Relaxed point defects in CaSiO3 (I4/mcm)

Each is one defect in a periodic cell, named by the atoms that it adds and removes. Nearby atoms may have rearranged, and its site needn't be the most stable one. Unless it was free, the lattice is the bulk crystal's, which may come from another functional.

O in place of one Si atom (Ca16O49Si15, charge -5, atomic moments summing to 0.9 μB), loosely relaxed in r2SCAN:
80
Lattice="-10.072 0 0 0 -10.072 0 -5.036 -5.036 7.1811" pbc="T T T"
O -1.284 -8.609 0.006
Si -7.52 -7.52 0.01
O -8.644 -3.867 0.018
Si -7.496 -2.495 0.007
O -8.653 -8.733 0.063
O -1.117 -3.736 0.098
O -6.318 -1.142 0.083
O -6.149 -8.711 0.184
O -6.156 -3.633 0.155
O -3.15 -3.059 1.281
Ca -2.293 -9.944 1.516
Ca -10.082 -2.328 1.614
Ca -7.784 -10.068 1.669
Ca -10.056 -7.742 1.656
O -2.623 -7.437 1.727
O -4.82 -5.067 1.692
O -4.744 -10.17 1.794
Ca -4.98 -7.543 1.766
O -7.656 -7.34 1.785
O -9.936 -5.17 1.76
Ca -7.559 -4.997 1.801
Ca -2.382 -5.045 1.779
O -7.597 -2.406 1.837
Ca -5.102 -2.411 1.88
O -10.066 -10.169 2.025
O -2.103 -1.869 2.256
O -6.37 -8.914 3.282
O -6.123 -6.371 3.422
O -6.349 -3.832 3.386
O -11.487 -8.874 3.461
Si -7.506 -7.518 3.519
Si -2.488 -7.521 3.548
O -11.154 -6.427 3.479
Si -4.949 -4.985 3.498
O -11.38 -3.872 3.455
O -8.897 -3.664 3.549
Si -7.55 -12.567 3.576
O -6.179 -11.377 3.622
Si -4.966 -10.023 3.581
O -8.874 -8.661 3.585
O -3.881 -8.611 3.594
O -3.564 -6.146 3.612
Si -10.058 -5.016 3.565
O -3.811 -3.592 3.57
Si -12.52 -12.516 3.747
Si -10.113 -10.089 3.675
O -8.704 -11.228 3.772
O -8.649 -6.122 3.761
O -3.726 -11.208 3.916
O -11.186 -11.39 4.071
Ca -7.403 -10.059 5.229
O -7.306 -7.63 5.227
O -5.045 -4.989 5.16
O -7.469 -12.674 5.306
O -5.109 -9.797 5.348
Ca -10.065 -7.494 5.276
O -12.48 -12.774 5.446
Ca -10.017 -12.701 5.401
Ca -12.599 -9.985 5.386
O -10.275 -9.839 5.371
O -12.43 -7.577 5.363
O -10.273 -4.952 5.356
Ca -4.994 -12.775 5.489
Ca -4.991 -7.319 5.491
Ca -12.772 -5.029 5.548
Ca -7.31 -5.029 5.482
O -8.714 -8.954 6.634
O -8.917 -6.346 6.87
O -8.893 -11.402 6.962
O -13.909 -11.33 6.961
Si -7.602 -7.62 6.989
O -8.756 -13.909 7.076
Si -7.54 -12.529 7.099
O -6.368 -11.193 7.077
Si -10.02 -10.013 7.081
Si -5.004 -10.037 7.133
O -13.766 -6.434 7.111
O -6.487 -6.391 7.118
O -11.393 -11.202 7.166
Si -10.037 -5.043 7.153

Ca in place of one O atom (Ca17O47Si16, charge +2), loosely relaxed in r2SCAN:
80
Lattice="-10.072 0 0 0 -10.072 0 -5.036 -5.036 7.1811" pbc="T T T"
O -6.225 -8.766 0.008
Si -7.556 -7.57 0.005
O -8.773 -3.861 0.013
Si -7.566 -2.532 0.006
O -1.321 -1.181 0.031
O -1.173 -8.762 0.122
O -6.369 -6.254 0.066
Si -5.048 -5.043 0.078
O -6.26 -3.72 0.172
Ca -10.05 -10.103 1.792
Ca -7.313 -10.06 1.797
O -5.018 -10.084 1.793
Ca -2.731 -10.068 1.786
O -7.61 -7.607 1.797
Ca -5.036 -7.559 1.781
O -2.578 -7.5 1.792
Ca -10.099 -7.354 1.803
O -10.089 -5.063 1.791
Ca -7.576 -5.057 1.785
O -4.93 -5.118 1.791
Ca -2.526 -5.046 1.797
Ca -10.106 -2.763 1.781
Ca -5.029 -2.521 1.803
O -2.517 -2.515 1.787
O -7.696 -2.386 1.791
O -6.369 -3.829 3.409
O -11.239 -11.408 3.536
O -11.395 -8.912 3.465
O -6.255 -6.363 3.53
Si -5.047 -5.042 3.505
O -6.226 -11.391 3.582
O -3.714 -11.276 3.606
Si -5.035 -10.08 3.609
O -6.354 -8.881 3.604
O -8.905 -8.766 3.597
O -3.851 -8.769 3.582
Si -7.565 -7.558 3.582
Si -2.529 -7.569 3.591
O -11.28 -6.367 3.615
O -8.776 -6.236 3.583
Si -10.084 -5.049 3.61
O -11.394 -3.86 3.579
O -8.887 -3.724 3.594
O -3.837 -3.718 3.578
Si -7.556 -2.522 3.578
Si -2.519 -2.532 3.582
O -8.756 -11.252 3.703
O -3.728 -6.252 3.69
Si -10.086 -10.075 3.952
O -5.169 -4.947 5.229
Ca -5.028 -12.547 5.347
Ca -5.048 -7.614 5.332
Ca -7.618 -5.045 5.327
Ca -10.069 -12.651 5.408
O -7.458 -12.682 5.38
O -12.56 -12.596 5.383
Ca -12.654 -10.096 5.429
Ca -7.506 -10.074 5.422
O -5.039 -10.078 5.382
O -12.523 -7.672 5.386
Ca -10.08 -7.513 5.437
O -7.554 -7.535 5.381
Ca -12.543 -5.051 5.357
O -10.081 -5.037 5.382
O -10.217 -10 5.535
Si -5.057 -5.046 6.812
O -8.873 -11.399 7.077
O -13.944 -6.367 7.062
O -13.785 -13.956 7.18
O -8.755 -13.918 7.161
Si -7.554 -12.596 7.175
O -13.92 -11.408 7.162
O -6.355 -11.272 7.173
Si -5.047 -10.086 7.155
O -8.765 -8.87 7.177
O -6.245 -8.767 7.157
Si -7.568 -7.561 7.178
O -8.886 -6.35 7.178
O -11.398 -6.238 7.16
Si -10.073 -5.043 7.156

Ca in place of one O atom (Ca17O47Si16, charge +4), loosely relaxed in r2SCAN:
80
Lattice="-10.072 0 0 0 -10.072 0 -5.036 -5.036 7.1811" pbc="T T T"
O -8.697 -9.083 0.015
O -6.011 -8.717 0.041
O -1.054 -8.602 0.033
Si -2.527 -7.545 0.004
O -1.515 -6.163 0.036
Si -0.08 -4.633 0
O -3.633 -3.875 0.023
O -6.19 -3.672 0.028
O -1.165 -3.486 0.042
Si -2.546 -2.434 0.001
O -6.397 -1.116 0.033
Si -10.069 -0.016 0
O -7.808 -7.366 1.485
O -9.894 -5.27 1.515
Ca -5.05 -2.53 1.712
Ca -7.603 -10.072 1.817
O -4.924 -10.045 1.759
Ca -2.469 -10.021 1.807
O -4.976 -5.088 1.785
Ca -2.525 -5.077 1.826
Ca -7.519 -4.999 1.808
O -7.618 -2.467 1.784
O -2.501 -2.413 1.761
O -10.113 -10.097 1.883
O -2.547 -7.598 1.883
Ca -4.924 -7.544 1.864
Ca -10.065 -2.409 1.865
Ca -10.191 -7.673 2.25
Si -5.016 -10.073 3.448
O -6.338 -3.818 3.445
Si -2.519 -2.497 3.449
O -6.247 -11.318 3.512
O -6.299 -6.374 3.492
Si -5.045 -5.079 3.524
O -8.889 -3.778 3.51
O -3.762 -3.73 3.526
Si -7.596 -2.524 3.523
O -8.787 -11.309 3.62
O -3.743 -11.296 3.594
O -6.326 -8.85 3.554
O -8.791 -8.768 3.609
O -11.293 -6.274 3.605
O -8.792 -6.275 3.641
O -3.759 -6.271 3.621
O -11.367 -3.805 3.557
O -11.321 -11.412 3.716
Si -10.077 -10.114 3.655
O -11.384 -8.865 3.677
O -3.859 -8.802 3.72
Si -12.633 -7.557 3.655
Si -7.555 -7.547 3.742
Si -10.067 -5.038 3.73
Ca -5.156 -12.71 4.9
Ca -9.954 -12.586 5.326
O -7.51 -12.637 5.299
Ca -12.558 -10.035 5.338
Ca -5.031 -7.446 5.327
O -5.102 -5.005 5.296
Ca -7.552 -10.123 5.373
O -10.013 -10.04 5.392
Ca -10.104 -7.581 5.448
O -12.557 -7.495 5.394
O -7.497 -7.548 5.423
Ca -12.64 -5.035 5.375
O -10.076 -4.988 5.42
Ca -7.524 -5.001 5.354
O -12.826 -12.476 5.657
O -4.936 -10.313 5.655
O -11.384 -11.176 7.137
O -13.701 -8.886 7.132
O -8.931 -6.41 7.131
O -8.599 -13.986 7.154
Si -12.172 -12.647 7.173
Ca -14.599 -12.09 7.164
O -8.954 -11.496 7.152
Si -10.016 -10.057 7.179
Si -12.581 -7.506 7.18
O -14.021 -6.45 7.153
O -6.439 -6.076 7.165
Si -9.992 -5.061 7.18

Ca in place of one O atom (Ca17O47Si16, charge -2), loosely relaxed in r2SCAN:
80
Lattice="-10.072 0 0 0 -10.072 0 -5.036 -5.036 7.1811" pbc="T T T"
Si -5.057 -10.057 0.029
Si -2.606 -7.57 0.036
Si -4.963 -4.969 0.031
O -5.961 -3.441 0.014
Si -2.505 -2.537 0.028
Si -7.487 -2.444 0.029
Si -10.09 -0.086 0.036
O -1.186 -8.738 0.107
O -8.669 -9.191 0.234
O -6.196 -8.694 0.153
Si -7.748 -7.76 0.247
O -1.641 -6.148 0.23
Si -0.209 -5.232 0.244
O -3.593 -3.924 0.161
O -1.143 -3.677 0.152
O -6.443 -1.071 0.16
Ca -7.571 -5.051 1.618
O -10.138 -10.289 1.811
O -4.879 -10.073 1.816
Ca -2.487 -10.039 1.842
O -2.735 -7.616 1.812
Ca -10.045 -7.524 1.776
Ca -5.085 -7.539 1.847
O -5.126 -5.141 1.812
Ca -10.057 -2.568 1.845
O -7.66 -2.607 1.811
Ca -4.996 -2.477 1.813
O -2.52 -2.358 1.815
Ca -7.525 -10.176 1.931
O -7.5 -7.407 1.934
O -9.929 -4.985 1.934
Ca -2.621 -5.007 1.931
O -6.271 -11.476 3.445
O -6.303 -8.865 3.447
O -8.792 -8.792 3.39
O -11.261 -8.741 3.397
O -11.311 -6.273 3.394
O -11.383 -3.783 3.447
O -3.922 -3.75 3.445
Si -9.994 -10.069 3.543
Si -2.516 -7.475 3.545
O -8.757 -11.313 3.621
O -3.768 -11.32 3.648
Si -5.031 -10.086 3.583
Si -7.518 -7.573 3.644
O -3.759 -6.237 3.623
Si -5.089 -5.072 3.603
Si -10.092 -4.999 3.643
O -6.445 -3.926 3.581
Si -7.591 -2.571 3.602
Si -2.533 -2.511 3.582
O -11.309 -11.282 3.755
O -3.731 -8.789 3.755
O -6.214 -6.398 3.782
O -8.76 -6.241 3.756
O -8.916 -3.696 3.778
O -12.621 -12.883 5.23
O -5.331 -10.105 5.231
Ca -5.183 -12.734 5.296
O -9.819 -9.842 5.293
Ca -11.971 -9.454 5.325
Ca -9.977 -7.458 5.3
O -12.36 -7.298 5.294
O -7.468 -12.565 5.421
Ca -7.562 -10.142 5.405
O -7.55 -7.757 5.408
Ca -12.663 -5.042 5.406
O -10.274 -5.028 5.409
Ca -7.555 -5.035 5.388
O -5.011 -4.946 5.422
Ca -10.265 -12.54 5.478
Ca -4.988 -7.747 5.479
Ca -13.527 -11.01 5.968
O -11.353 -10.91 6.933
O -13.428 -8.834 6.931
O -8.739 -13.971 7.088
O -9.012 -11.481 7.132
O -13.999 -6.491 7.132
O -8.925 -6.405 7.098
O -6.418 -6.218 7.084

Ca in place of one O atom (Ca17O47Si16, charge -4), loosely relaxed in r2SCAN:
80
Lattice="-10.072 0 0 0 -10.072 0 -5.036 -5.036 7.1811" pbc="T T T"
Si -7.544 -7.542 0.016
O -1.484 -5.979 0.028
Si -5.03 -5.068 0.004
O -3.618 -3.946 0.024
O -6.426 -1.14 0.013
O -6.179 -8.688 0.135
O -3.952 -6.451 0.143
O -6.467 -6.18 0.078
O -0.988 -3.629 0.24
O -8.788 -1.661 0.251
Si -10.073 -9.397 0.68
Ca -10.368 -7.091 1.69
Ca -10.664 -1.387 1.652
Ca -7.637 -10.186 1.76
O -4.981 -10.152 1.773
Ca -5.066 -7.597 1.833
O -2.536 -7.562 1.784
O -7.706 -7.444 1.797
O -5.1 -4.932 1.803
Ca -2.473 -4.909 1.82
Ca -9.386 -3.158 1.834
O -7.235 -2.843 1.81
Ca -5.017 -2.48 1.792
O -2.705 -2.458 1.775
Ca -2.662 -9.955 1.929
Ca -7.463 -5.181 1.878
O -9.82 -5.138 1.973
Si -10.09 -9.416 2.764
O -8.715 -11.628 3.366
O -6.379 -8.872 3.363
O -3.766 -6.265 3.406
O -11.214 -3.716 3.439
O -6.284 -11.357 3.583
Si -5.103 -10.051 3.588
O -3.865 -8.755 3.59
Si -7.579 -7.582 3.599
Si -2.583 -7.483 3.615
O -6.293 -6.354 3.559
O -11.383 -6.187 3.615
Si -5.002 -5.064 3.591
O -3.704 -3.777 3.572
Si -7.445 -2.578 3.635
Si -2.528 -2.528 3.583
O -11.565 -11.356 3.652
O -3.884 -11.301 3.716
O -8.822 -8.739 3.707
Si -10.027 -5.064 3.729
O -11.43 -8.633 3.758
O -8.646 -3.952 3.768
O -6.212 -3.776 3.754
O -8.802 -6.331 3.876
Ca -10.086 -12.43 5.138
Ca -7.744 -10.129 5.188
O -4.929 -5.127 5.242
Ca -4.906 -12.69 5.315
Ca -12.425 -10.106 5.289
O -5.245 -9.895 5.319
Ca -10.076 -7.662 5.31
O -12.503 -12.652 5.403
O -7.655 -12.457 5.409
O -7.439 -7.814 5.366
O -12.717 -7.427 5.382
O -10.233 -4.912 5.426
O -10.035 -10.179 5.531
Ca -12.678 -5.043 5.463
Ca -7.379 -4.97 5.472
Ca -5.071 -7.36 5.629
O -13.682 -13.845 7.033
O -6.187 -13.421 6.978
O -14.092 -11.435 7.011
Si -5.054 -10.042 6.973
O -11.166 -8.69 7.033
O -9.084 -6.492 7.028
O -6.694 -6.301 7.006
O -13.62 -9.117 7.098
Si -12.493 -7.618 7.148
Si -7.675 -7.582 7.117
O -8.678 -14.001 7.175
Si -7.62 -12.517 7.16
Si -10.098 -5.032 7.16

Ca in place of one O atom (Ca17O47Si16, charge +3, atomic moments summing to 0.6 μB), loosely relaxed in r2SCAN:
80
Lattice="-10.072 0 0 0 -10.072 0 -5.036 -5.036 7.1811" pbc="T T T"
O -3.583 -8.928 0.019
O -1.062 -8.623 0.016
Si -4.965 -5.021 0.008
O -8.692 -3.899 0.039
O -6.196 -3.695 0.017
Si -10.059 -0.032 0.006
O -8.667 -9.126 0.083
O -6.041 -8.744 0.053
Si -7.146 -7.608 0.083
O -6.282 -6.182 0.061
O -1.145 -3.557 0.101
Ca -9.575 -7.11 0.219
O -7.79 -7.372 1.606
O -4.943 -10.164 1.745
Ca -5.052 -2.508 1.719
O -2.528 -2.393 1.721
Ca -7.587 -10.13 1.814
Ca -2.494 -10.012 1.798
Ca -4.877 -7.506 1.827
O -2.425 -7.489 1.823
Ca -2.455 -5.063 1.773
Ca -7.532 -4.977 1.826
O -4.929 -5.024 1.788
Ca -10.039 -2.5 1.827
O -7.573 -2.467 1.772
O -10.157 -10.13 1.881
O -10.071 -5.264 1.854
Ca -10.203 -7.69 2.398
O -6.34 -8.778 3.319
Si -2.532 -2.487 3.384
O -6.289 -11.316 3.544
Si -5.04 -10.02 3.491
O -3.818 -8.742 3.513
O -6.276 -6.315 3.504
Si -5.021 -5.037 3.534
O -8.841 -3.777 3.51
O -6.308 -3.786 3.471
Si -7.579 -2.526 3.534
O -8.819 -11.351 3.61
O -3.738 -11.284 3.639
O -8.801 -8.83 3.629
O -3.738 -6.236 3.605
Si -10.066 -5.052 3.62
O -11.406 -3.779 3.591
O -3.765 -3.685 3.566
O -11.345 -11.436 3.738
Si -10.099 -10.157 3.651
O -11.41 -8.907 3.702
Si -7.528 -7.552 3.657
Si -12.638 -7.538 3.661
O -8.778 -6.333 3.724
O -11.322 -6.341 3.774
Ca -5.143 -12.639 4.986
O -7.531 -12.663 5.323
Ca -9.958 -12.615 5.336
Ca -7.597 -10.098 5.305
O -5.126 -9.863 5.269
Ca -5.031 -7.427 5.308
Ca -7.536 -5.013 5.347
O -5.057 -4.972 5.312
Ca -12.582 -10.068 5.389
O -10.049 -10.092 5.403
O -12.666 -7.601 5.409
O -7.407 -7.638 5.373
Ca -12.623 -5.016 5.377
O -10.053 -4.929 5.382
Ca -10.106 -7.595 5.455
O -12.945 -12.366 5.845
O -6.443 -11.157 7.033
Si -5.111 -9.784 6.99
O -8.896 -6.414 7.043
Si -7.541 -7.501 7.131
O -11.425 -6.192 7.126
O -6.422 -6.106 7.12
Si -7.531 -12.58 7.152
O -8.877 -11.453 7.155
O -8.671 -8.898 7.158
Si -12.601 -7.536 7.168
O -14.023 -6.475 7.164
Si -9.985 -5.076 7.154

Ca in place of one O atom (Ca17O47Si16, charge +1, atomic moments summing to 0.7 μB), loosely relaxed in r2SCAN:
80
Lattice="-10.072 0 0 0 -10.072 0 -5.036 -5.036 7.1811" pbc="T T T"
O -6.228 -8.764 0.022
Si -7.562 -7.568 0.002
O -8.775 -3.854 0.007
Si -7.568 -2.524 0.007
O -1.316 -1.21 0.012
O -1.193 -8.764 0.11
O -6.369 -6.253 0.086
Si -5.049 -5.043 0.079
O -6.262 -3.72 0.198
Ca -10.026 -10.118 1.794
Ca -7.354 -10.05 1.794
O -5.02 -10.088 1.793
Ca -2.663 -10.07 1.787
O -7.634 -7.607 1.797
Ca -5.034 -7.57 1.782
O -2.592 -7.492 1.793
Ca -10.111 -7.408 1.802
O -10.076 -5.06 1.791
Ca -7.594 -5.059 1.786
O -4.898 -5.122 1.791
Ca -2.51 -5.046 1.795
Ca -10.124 -2.721 1.784
Ca -5.024 -2.507 1.805
O -2.539 -2.523 1.787
O -7.717 -2.376 1.791
O -6.367 -3.824 3.383
O -11.389 -8.887 3.478
O -6.255 -6.359 3.509
Si -5.047 -5.04 3.504
O -11.261 -11.412 3.552
O -6.235 -11.387 3.575
O -3.726 -11.282 3.617
Si -5.034 -10.08 3.595
O -6.339 -8.871 3.587
O -8.879 -8.771 3.645
O -3.845 -8.77 3.591
Si -12.594 -7.571 3.599
Si -7.565 -7.56 3.584
O -11.285 -6.353 3.608
O -8.777 -6.241 3.599
Si -10.083 -5.049 3.6
O -11.396 -3.859 3.569
O -8.882 -3.735 3.596
O -3.836 -3.72 3.596
Si -7.564 -2.52 3.577
Si -2.518 -2.525 3.588
O -3.729 -6.254 3.709
O -8.76 -11.277 3.767
Si -10.081 -10.074 3.955
O -5.201 -4.944 5.222
Ca -5.052 -7.62 5.337
Ca -7.627 -5.048 5.342
Ca -10.072 -12.657 5.402
O -7.445 -12.701 5.375
O -12.543 -12.586 5.385
Ca -5.03 -12.543 5.356
Ca -12.665 -10.092 5.416
Ca -7.496 -10.07 5.416
O -5.05 -10.075 5.38
O -12.496 -7.676 5.392
Ca -10.076 -7.508 5.428
O -7.529 -7.536 5.378
Ca -12.534 -5.048 5.361
O -10.091 -5.032 5.384
O -10.248 -9.996 5.542
Si -5.052 -5.049 6.809
O -13.92 -6.365 7
O -13.784 -13.935 7.132
O -13.918 -11.398 7.149
O -8.872 -11.398 7.058
O -8.766 -13.914 7.159
Si -7.552 -12.603 7.168
O -6.356 -11.275 7.174
Si -5.046 -10.088 7.165
O -8.766 -8.869 7.158
O -6.253 -8.783 7.172
Si -7.563 -7.559 7.173
O -8.882 -6.35 7.162
O -11.386 -6.243 7.17
Si -10.071 -5.042 7.169

Ca in place of one O atom (Ca17O47Si16, charge -1, atomic moments summing to 0.6 μB), loosely relaxed in r2SCAN:
80
Lattice="-10.072 0 0 0 -10.072 0 -5.036 -5.036 7.1811" pbc="T T T"
Si -5.054 -10.063 0.028
Si -2.609 -7.571 0.034
Si -4.975 -4.976 0.032
O -5.976 -3.456 0.009
Si -7.494 -2.456 0.03
Si -2.51 -2.535 0.027
Si -10.09 -0.089 0.035
O -6.199 -8.683 0.149
O -1.177 -8.729 0.105
O -1.131 -3.68 0.149
O -8.68 -9.177 0.232
Si -7.703 -7.785 0.25
O -1.626 -6.159 0.228
Si -0.232 -5.186 0.246
O -3.593 -3.924 0.154
O -6.443 -1.072 0.153
Ca -7.569 -5.047 1.647
O -10.133 -10.278 1.809
O -4.884 -10.08 1.814
Ca -2.489 -10.04 1.844
O -2.724 -7.609 1.81
Ca -10.038 -7.517 1.755
O -5.12 -5.144 1.815
O -7.662 -2.6 1.814
Ca -5.006 -2.486 1.814
O -2.526 -2.363 1.812
Ca -7.526 -10.184 1.932
Ca -5.066 -7.548 1.858
O -7.479 -7.412 1.921
O -9.933 -4.964 1.92
Ca -2.628 -5.01 1.932
Ca -10.065 -2.549 1.857
O -6.305 -8.867 3.448
O -8.794 -8.779 3.395
O -11.256 -8.735 3.404
O -11.297 -6.275 3.397
O -11.386 -3.785 3.447
O -6.27 -11.47 3.455
Si -9.992 -10.064 3.539
Si -2.511 -7.472 3.54
O -3.917 -3.749 3.454
O -8.76 -11.311 3.627
Si -5.036 -10.087 3.586
Si -7.511 -7.574 3.637
O -3.757 -6.239 3.628
Si -5.087 -5.069 3.606
Si -10.093 -4.992 3.636
O -6.441 -3.922 3.577
Si -7.589 -2.569 3.605
Si -2.535 -2.516 3.585
O -11.313 -11.276 3.749
O -3.769 -11.321 3.663
O -3.724 -8.792 3.75
O -8.753 -6.234 3.735
O -6.214 -6.394 3.771
O -8.913 -3.695 3.767
O -12.612 -12.877 5.238
O -5.326 -10.093 5.239
Ca -5.199 -12.749 5.29
O -9.844 -9.839 5.299
Ca -11.995 -9.475 5.315
Ca -9.966 -7.445 5.304
O -12.357 -7.323 5.3
O -7.478 -12.566 5.424
Ca -7.562 -10.14 5.397
O -7.547 -7.748 5.409
Ca -12.657 -5.043 5.398
O -10.265 -5.025 5.409
Ca -7.554 -5.032 5.392
O -5.01 -4.956 5.425
Ca -10.246 -12.547 5.458
Ca -4.994 -7.727 5.459
Ca -13.541 -11.022 5.993
O -11.37 -10.938 6.945
O -13.457 -8.851 6.944
O -8.743 -13.971 7.098
O -9.015 -11.476 7.129
O -13.995 -6.494 7.129
O -8.927 -6.408 7.095
O -6.417 -6.224 7.093

Ca in place of one O atom (Ca17O47Si16, charge -3, atomic moments summing to 0.5 μB), loosely relaxed in r2SCAN:
80
Lattice="-10.072 0 0 0 -10.072 0 -5.036 -5.036 7.1811" pbc="T T T"
Si -7.542 -7.539 0.021
O -1.466 -5.989 0.023
Si -5.028 -5.061 0
O -3.618 -3.941 0.037
O -6.437 -1.135 0.004
O -6.189 -8.691 0.144
O -3.945 -6.441 0.132
O -6.46 -6.183 0.052
O -0.987 -3.616 0.24
O -8.791 -1.644 0.246
Si -10.097 -9.408 0.635
Ca -10.332 -7.083 1.689
Ca -10.701 -1.431 1.653
Ca -7.606 -10.2 1.786
O -4.991 -10.165 1.777
Ca -5.067 -7.584 1.827
O -2.517 -7.566 1.775
O -7.705 -7.429 1.799
O -5.102 -4.952 1.805
Ca -2.465 -4.905 1.817
Ca -9.368 -3.165 1.839
O -7.232 -2.814 1.811
Ca -5.015 -2.492 1.797
O -2.706 -2.433 1.775
Ca -2.71 -9.976 1.888
Ca -7.447 -5.17 1.866
O -9.827 -5.13 1.958
Si -10.08 -9.416 2.815
O -8.725 -11.631 3.366
O -6.349 -8.844 3.369
O -3.776 -6.282 3.422
O -11.209 -3.703 3.432
O -6.299 -11.333 3.605
Si -5.097 -10.046 3.598
O -3.829 -8.777 3.566
Si -7.565 -7.567 3.597
Si -2.577 -7.485 3.596
O -6.305 -6.33 3.579
O -11.39 -6.193 3.605
Si -4.997 -5.056 3.596
O -3.702 -3.786 3.556
Si -7.446 -2.575 3.644
Si -2.539 -2.529 3.592
O -11.579 -11.345 3.663
O -3.895 -11.315 3.723
O -8.775 -8.77 3.667
O -11.401 -8.653 3.69
Si -10.035 -5.062 3.724
O -6.205 -3.762 3.747
O -8.639 -3.964 3.758
O -8.828 -6.352 3.864
Ca -10.094 -12.423 5.149
Ca -7.725 -10.129 5.215
Ca -4.925 -12.678 5.316
Ca -12.444 -10.091 5.294
O -5.218 -9.873 5.328
Ca -10.075 -7.669 5.311
O -4.924 -5.103 5.256
O -12.537 -12.693 5.412
O -7.65 -12.469 5.413
O -7.46 -7.807 5.365
O -12.685 -7.473 5.369
O -10.238 -4.901 5.419
O -10.028 -10.152 5.52
Ca -12.686 -5.056 5.469
Ca -7.404 -4.976 5.453
Ca -5.076 -7.354 5.619
O -6.202 -13.447 6.996
O -14.079 -11.442 7.007
Si -5.046 -10.035 6.987
O -11.159 -8.688 7.05
O -9.095 -6.487 7.022
O -6.708 -6.285 7.009
O -13.682 -13.875 7.123
O -13.612 -9.11 7.116
Si -12.49 -7.617 7.149
Si -7.689 -7.574 7.113
O -8.69 -13.995 7.18
Si -7.628 -12.514 7.161
Si -10.111 -5.031 7.151

Si in place of one O atom (Ca16O47Si17, charge +2), loosely relaxed in r2SCAN:
80
Lattice="-10.072 0 0 0 -10.072 0 -5.036 -5.036 7.1811" pbc="T T T"
O -3.689 -8.964 0.024
Si -5.011 -5.039 0.006
O -6.018 -3.61 0.05
Si -7.43 -2.553 0.014
O -8.875 -1.433 0.015
Si -0.009 -0.012 0.007
O -8.753 -8.848 0.062
O -6.213 -8.695 0.122
Si -7.504 -7.527 0.065
O -6.421 -6.095 0.055
O -8.413 -4.038 0.074
O -1.169 -3.602 0.15
Si -8.973 -5.602 0.409
Ca -7.581 -10.115 1.745
O -4.961 -10.203 1.753
O -10.107 -10.125 1.761
Ca -2.541 -10.096 1.773
Ca -5.032 -7.53 1.82
O -2.548 -7.48 1.776
Ca -10.003 -2.557 1.824
O -7.477 -2.546 1.811
Ca -4.991 -2.514 1.836
O -2.615 -2.461 1.787
Ca -10.139 -7.712 1.877
O -7.647 -7.363 1.853
O -9.761 -5.342 1.895
O -4.93 -5.045 1.86
Ca -2.527 -5.037 1.875
Ca -7.234 -4.959 2.096
O -6.381 -8.841 3.295
O -8.845 -11.353 3.519
Si -10.114 -10.11 3.534
Si -5.097 -10.046 3.469
O -11.412 -8.897 3.496
O -8.895 -8.803 3.539
O -3.85 -8.751 3.549
O -11.293 -3.842 3.451
O -11.327 -11.385 3.551
O -6.313 -11.356 3.585
Si -7.534 -7.564 3.606
Si -2.515 -7.564 3.583
O -11.237 -6.384 3.612
O -8.774 -3.801 3.556
O -3.739 -3.746 3.636
Si -7.546 -2.523 3.598
Si -2.513 -2.514 3.569
O -3.794 -11.28 3.709
O -6.175 -6.325 3.665
O -3.664 -6.242 3.681
Si -9.987 -5.106 3.656
Si -4.934 -5.04 3.661
O -6.218 -3.776 3.681
O -8.701 -6.292 3.883
Ca -7.822 -10.117 5.14
Ca -12.505 -10.065 5.24
O -5.326 -9.834 5.175
Ca -10.111 -12.615 5.338
O -10.136 -10.078 5.333
O -12.541 -12.59 5.412
O -7.641 -12.63 5.354
Ca -5.009 -12.646 5.353
O -7.408 -7.76 5.368
O -12.544 -7.658 5.397
Ca -10.064 -7.596 5.357
Ca -4.975 -7.47 5.369
Ca -12.554 -5.019 5.408
Ca -7.518 -5.016 5.428
O -4.961 -5.012 5.437
O -10.139 -4.928 5.402
Si -5.693 -10.031 6.714
O -8.909 -6.434 7.034
O -9.073 -11.526 7.136
O -6.736 -11.182 7.052
O -8.632 -9.016 7.145
Si -7.595 -7.554 7.146
O -6.395 -6.196 7.132
O -6.224 -13.698 7.17
Si -7.683 -12.626 7.152
O -11.422 -6.179 7.151
Si -10.072 -5.054 7.169
